Relaxed structures: I-4 Ni3P(110) on R-3m Pt2Te3(0001)

5 cells of Ni3P(110) on 9 of Pt2Te3(0001), with [1-10] along [1-210]; the film is strained by −3.4% and −3.7% in the plane and +4.3% along its normal. The learned potential PET-MAD placed the film on the substrate, for up to three pairs of terminations. DFT then relaxed up to 6 Å on each side of the interface, with the rest of the substrate held and the rest of the film rigid, and the same atoms of each slab alone.

The interface (120 Ni, 40 P, 36 Pt and 54 Te atoms), relaxed in r2SCAN+rVV10:
250
Lattice="12.041 0 0 -6.0205 10.4278 0 0 0 43.2" pbc="T T F"
Te -0.01 2.313 7.377
Te 4.003 2.313 7.377
Te 8.017 2.313 7.377
Te -2.017 5.789 7.377
Te 1.996 5.789 7.377
Te 6.01 5.789 7.377
Te -4.024 9.265 7.377
Te -0.01 9.265 7.377
Te 4.003 9.265 7.377
Pt 1.997 1.153 8.772
Pt 6.011 1.153 8.772
Pt 10.024 1.153 8.772
Pt -0.01 4.629 8.772
Pt 4.004 4.629 8.772
Pt 8.017 4.629 8.772
Pt -2.017 8.105 8.772
Pt 1.997 8.105 8.772
Pt 6.011 8.105 8.772
Te 1.996 3.472 10.147
Te 6.01 3.472 10.147
Te 10.023 3.472 10.147
Te -0.011 6.948 10.147
Te 4.003 6.948 10.147
Te 8.016 6.948 10.147
Te -2.018 10.424 10.147
Te 1.996 10.424 10.147
Te 6.009 10.424 10.147
Te 0 2.317 12.845
Te 4.014 2.317 12.845
Te 8.027 2.317 12.845
Te -2.007 5.793 12.845
Te 2.007 5.793 12.845
Te 6.02 5.793 12.845
Te -4.014 9.269 12.845
Te 0 9.269 12.845
Te 4.014 9.269 12.845
Pt 2.007 1.159 14.05
Pt 6.02 1.159 14.05
Pt 10.034 1.159 14.05
Pt 0 4.635 14.05
Pt 4.014 4.635 14.05
Pt 8.027 4.635 14.05
Pt -2.007 8.111 14.05
Pt 2.007 8.111 14.05
Pt 6.02 8.111 14.05
Pt 0 0 15.517
Pt 4.014 0 15.517
Pt 8.027 0 15.517
Pt -2.007 3.476 15.517
Pt 2.007 3.476 15.517
Pt 6.021 3.476 15.517
Pt -4.014 6.952 15.517
Pt 0 6.952 15.517
Pt 4.014 6.952 15.517
Te 0 2.317 16.722
Te 4.014 2.317 16.722
Te 8.027 2.317 16.722
Te -2.007 5.793 16.722
Te 2.007 5.793 16.722
Te 6.02 5.793 16.722
Te -4.014 9.269 16.722
Te 0 9.269 16.722
Te 4.014 9.269 16.722
Te 2.045 1.082 19.235
Te 10.089 1.109 19.236
Te 6.024 1.113 19.27
Te 8.053 4.604 19.343
Te 0.076 4.625 19.404
Te -1.989 8.049 19.363
Te 2.025 8.041 19.43
Te 6.043 8.013 19.413
Te 4.016 4.697 19.461
Pt -5.959 10.401 20.636
Pt 2.015 10.398 20.63
Pt 6.045 3.442 20.702
Pt 10.07 3.382 20.668
Pt -2.014 10.399 20.669
Pt 2.046 3.442 20.754
Pt -0.006 6.923 20.81
Pt 8.062 6.882 20.803
Pt 4.051 6.958 20.905
Te 8.033 2.19 22.001
Te 0.069 2.271 22.033
Te 4.056 2.286 21.985
Te -1.976 5.591 22.094
Te -4.009 9.258 22.118
Te 4.065 9.449 22.055
Te -0.114 9.309 22.183
Te 6.142 5.646 22.29
Te 1.973 6.116 22.493
Ni 1.993 3.861 23.737
Ni 8.08 5.725 24.258
Ni 10.415 0.341 24.383
Ni 8.117 1.486 24.373
Ni 4.362 2.489 24.396
Ni -1.618 4.659 24.43
Ni 4.467 6.603 24.377
Ni -1.498 8.764 24.406
Ni -0.058 2.438 24.514
Ni 2.118 7.59 24.531
Ni -3.897 9.746 24.514
Ni 5.991 0.313 24.679
Ni 5.932 4.538 24.681
P 9.855 2.553 24.818
P 3.766 4.535 24.833
Ni 5.996 8.648 24.785
P 3.838 0.441 24.89
Ni -0.04 6.551 24.878
P -2.196 6.768 24.881
P 3.863 8.695 24.906
P 0.394 0.378 25.272
P 6.413 2.462 25.259
P 0.451 4.431 25.291
P 6.426 6.592 25.398
P 0.447 8.673 25.393
Ni 2.154 1.687 25.571
Ni 8.195 3.695 25.659
Ni 2.215 9.873 25.685
Ni 2.193 5.582 25.815
Ni -3.845 7.755 25.801
Ni 4.791 1.468 26.613
Ni -1.23 3.541 26.577
Ni 4.75 5.628 26.637
Ni 4.754 9.807 26.648
Ni 9.566 1.424 26.673
Ni 3.554 3.49 26.747
Ni -2.475 5.604 26.73
Ni -1.268 7.755 26.689
Ni 3.531 7.659 26.809
Ni -2.483 9.773 26.755
Ni 7.292 1.466 27.073
Ni -4.775 9.796 27.1
Ni 0.064 1.478 27.179
Ni 1.26 3.529 27.16
Ni 6.087 3.564 27.207
Ni 7.279 5.62 27.193
Ni 1.249 7.676 27.196
Ni 0.035 5.616 27.262
Ni 6.066 7.731 27.288
Ni 0.074 9.826 27.252
Ni 2.599 1.507 28.02
Ni 8.626 3.601 28.057
Ni 2.59 9.871 28.101
Ni 2.592 5.678 28.159
Ni -3.429 7.78 28.153
P 10.418 2.41 28.424
P 4.408 0.345 28.471
P 4.404 4.503 28.473
P -1.622 6.581 28.486
P 4.396 8.696 28.501
P 0.994 0.499 29.024
P 7.01 2.576 29.024
Ni 10.848 0.338 29.101
Ni 4.821 2.408 29.097
Ni -1.227 4.461 29.111
P 0.962 4.648 29.082
Ni 4.798 6.567 29.123
P 6.987 6.749 29.097
Ni -1.213 8.661 29.126
P 0.975 8.842 29.076
Ni 6.413 0.5 29.48
Ni 8.749 1.449 29.503
Ni 0.371 2.546 29.464
Ni 2.717 3.502 29.504
Ni 6.403 4.638 29.481
Ni 8.736 5.6 29.514
Ni 0.385 6.737 29.497
Ni 2.716 7.706 29.527
Ni 6.417 8.849 29.491
Ni -3.294 9.804 29.512
Ni 4.44 0.484 30.887
Ni 2.088 1.437 30.889
Ni 10.461 2.57 30.887
Ni 8.108 3.522 30.889
Ni 4.44 4.655 30.887
Ni 2.088 5.608 30.889
Ni -1.58 6.741 30.887
Ni -3.933 7.693 30.889
Ni 4.44 8.827 30.887
Ni 2.088 9.779 30.889
Ni 0.005 0.314 31.242
Ni 6.026 2.399 31.242
Ni 0.005 4.485 31.242
Ni 6.026 6.57 31.242
Ni 0.005 8.656 31.242
P 9.86 0.489 31.302
P 3.839 2.574 31.302
P -2.181 4.66 31.302
P 3.839 6.745 31.302
P -2.181 8.831 31.302
P 6.431 0.322 31.909
P 0.411 2.408 31.909
P 6.431 4.493 31.909
P 0.411 6.579 31.909
P 6.431 8.664 31.909
Ni 8.235 1.524 32.244
Ni 2.214 3.609 32.244
Ni 8.235 5.695 32.244
Ni 2.214 7.78 32.244
Ni -3.807 9.866 32.244
Ni 10.766 1.47 33.105
Ni 4.745 3.555 33.105
Ni -1.275 5.641 33.105
Ni 4.745 7.726 33.105
Ni -1.275 9.812 33.105
Ni 3.541 1.45 33.217
Ni 9.562 3.536 33.217
Ni 3.541 5.621 33.217
Ni -2.479 7.707 33.217
Ni 3.541 9.793 33.217
Ni 1.251 1.486 33.68
Ni 6.073 1.516 33.659
Ni 0.052 3.602 33.659
Ni 7.272 3.572 33.68
Ni 1.251 5.657 33.68
Ni 6.073 5.687 33.659
Ni 7.272 7.743 33.68
Ni 0.052 7.773 33.659
Ni 1.251 9.829 33.68
Ni 6.073 9.858 33.659
Ni 8.556 1.503 34.621
Ni 2.535 3.588 34.621
Ni 8.556 5.674 34.621
Ni 2.535 7.76 34.621
Ni -3.485 9.845 34.621
P 10.375 0.389 35.051
P 4.354 2.475 35.051
P -1.666 4.561 35.051
P 4.354 6.646 35.051
P -1.666 8.732 35.051
Ni 4.866 0.366 35.469
Ni -1.155 2.452 35.469
Ni 4.866 4.538 35.469
Ni -1.155 6.623 35.469
Ni 4.866 8.709 35.469
P 6.985 0.487 35.725
P 0.964 2.573 35.725
P 6.985 4.659 35.725
P 0.964 6.744 35.725
P -5.056 8.83 35.725
Ni 2.684 1.399 35.795
Ni 8.704 3.484 35.795
Ni 2.684 5.57 35.795
Ni -3.337 7.655 35.795
Ni 2.684 9.741 35.795
Ni 0.33 0.457 35.867
Ni 6.35 2.543 35.867
Ni 0.33 4.628 35.867
Ni 6.35 6.714 35.867
Ni 0.33 8.8 35.867

The strained slab of I-4 Ni3P(110) alone (120 Ni and 40 P atoms), relaxed in r2SCAN+rVV10:
160
Lattice="12.041 0 0 -6.0205 10.4278 0 0 0 25.6" pbc="T T F"
Ni 10.489 0.414 7.081
P 3.816 0.452 7.136
Ni 8.107 1.377 7.129
Ni 4.468 2.5 7.082
P 9.836 2.538 7.136
Ni 2.087 3.462 7.13
Ni -1.552 4.585 7.081
P 3.816 4.623 7.137
Ni 8.108 5.548 7.129
P -2.205 6.709 7.136
Ni 4.469 6.671 7.081
Ni 2.087 7.633 7.129
Ni -1.552 8.757 7.081
P 3.816 8.794 7.136
Ni -3.933 9.719 7.129
Ni 5.912 0.344 7.537
Ni -0.109 2.43 7.537
Ni 5.912 4.515 7.537
Ni -0.109 6.601 7.537
Ni 5.912 8.687 7.537
P 0.44 0.372 7.915
P 6.461 2.458 7.916
P 0.44 4.543 7.916
P 6.461 6.629 7.915
P 0.44 8.714 7.916
Ni 2.275 1.489 8.312
Ni 8.295 3.575 8.311
Ni 2.274 5.661 8.312
Ni -3.746 7.746 8.311
Ni 2.275 9.832 8.311
Ni 9.604 1.498 9.21
Ni 3.583 3.583 9.211
Ni -2.437 5.669 9.21
Ni 3.584 7.755 9.21
Ni -2.437 9.84 9.21
Ni 4.759 1.533 9.325
Ni -1.262 3.618 9.324
Ni 4.758 5.704 9.324
Ni -1.262 7.79 9.324
Ni 4.759 9.875 9.324
Ni 7.319 1.448 9.734
Ni 1.298 3.534 9.734
Ni 7.32 5.62 9.734
Ni 1.299 7.705 9.734
Ni -4.722 9.79 9.734
Ni 0.062 1.477 9.866
Ni 6.083 3.563 9.866
Ni 0.062 5.649 9.866
Ni 6.083 7.734 9.866
Ni 0.062 9.82 9.866
Ni 2.594 1.529 10.706
Ni 8.614 3.614 10.706
Ni 2.594 5.7 10.706
Ni -3.427 7.785 10.706
Ni 2.593 9.871 10.706
P 4.384 0.31 11.056
P 10.404 2.396 11.055
P 4.384 4.481 11.056
P -1.637 6.567 11.055
P 4.383 8.652 11.055
Ni 10.823 0.303 11.74
P 0.975 0.483 11.655
Ni 4.802 2.389 11.74
P 6.996 2.569 11.655
Ni -1.218 4.474 11.74
P 0.975 4.654 11.655
Ni 4.802 6.56 11.74
P 6.996 6.74 11.655
Ni -1.218 8.645 11.74
P 0.975 8.826 11.655
Ni 6.409 0.479 12.091
Ni 8.74 1.444 12.128
Ni 0.389 2.565 12.091
Ni 2.72 3.529 12.128
Ni 6.409 4.651 12.091
Ni 8.74 5.615 12.128
Ni 0.389 6.736 12.091
Ni 2.72 7.701 12.128
Ni 6.409 8.822 12.09
Ni -3.301 9.786 12.128
Ni 4.45 0.478 13.493
Ni 2.097 1.43 13.495
Ni 10.47 2.564 13.493
Ni 8.118 3.516 13.495
Ni 4.45 4.649 13.493
Ni 2.097 5.601 13.495
Ni -1.571 6.735 13.493
Ni -3.923 7.687 13.495
Ni 4.45 8.82 13.493
Ni 2.097 9.773 13.495
Ni 0.014 0.307 13.848
Ni 6.035 2.393 13.848
Ni 0.014 4.479 13.848
Ni 6.035 6.564 13.848
Ni 0.014 8.65 13.848
P 9.869 0.482 13.908
P 3.849 2.568 13.908
P -2.172 4.653 13.908
P 3.849 6.739 13.908
P -2.172 8.824 13.908
P 6.441 0.316 14.514
P 0.42 2.401 14.514
P 6.441 4.487 14.514
P 0.42 6.572 14.514
P 6.441 8.658 14.514
Ni 8.244 1.518 14.85
Ni 2.223 3.603 14.85
Ni 8.244 5.689 14.85
Ni 2.223 7.774 14.85
Ni -3.797 9.86 14.85
Ni 10.775 1.463 15.71
Ni 4.755 3.549 15.71
Ni -1.266 5.634 15.71
Ni 4.755 7.72 15.71
Ni -1.266 9.806 15.71
Ni 3.551 1.444 15.822
Ni 9.571 3.53 15.822
Ni 3.551 5.615 15.822
Ni -2.47 7.701 15.822
Ni 3.551 9.786 15.822
Ni 1.261 1.48 16.285
Ni 6.082 1.51 16.265
Ni 0.062 3.595 16.265
Ni 7.282 3.566 16.285
Ni 1.261 5.651 16.285
Ni 6.082 5.681 16.265
Ni 7.282 7.737 16.285
Ni 0.062 7.767 16.265
Ni 1.261 9.822 16.285
Ni 6.082 9.852 16.265
Ni 8.565 1.497 17.227
Ni 2.545 3.582 17.227
Ni 8.565 5.668 17.227
Ni 2.545 7.753 17.227
Ni -3.476 9.839 17.227
P 10.384 0.383 17.656
P 4.364 2.469 17.656
P -1.657 4.554 17.656
P 4.364 6.64 17.656
P -1.657 8.725 17.656
Ni 4.875 0.36 18.074
Ni -1.145 2.446 18.074
Ni 4.875 4.531 18.074
Ni -1.145 6.617 18.074
Ni 4.875 8.703 18.074
P 6.994 0.481 18.33
P 0.974 2.567 18.33
P 6.994 4.652 18.33
P 0.974 6.738 18.33
P -5.047 8.823 18.33
Ni 2.693 1.392 18.4
Ni 8.714 3.478 18.4
Ni 2.693 5.564 18.4
Ni -3.327 7.649 18.4
Ni 2.693 9.735 18.4
Ni 0.339 0.451 18.472
Ni 6.36 2.537 18.472
Ni 0.339 4.622 18.472
Ni 6.36 6.708 18.472
Ni 0.339 8.793 18.472
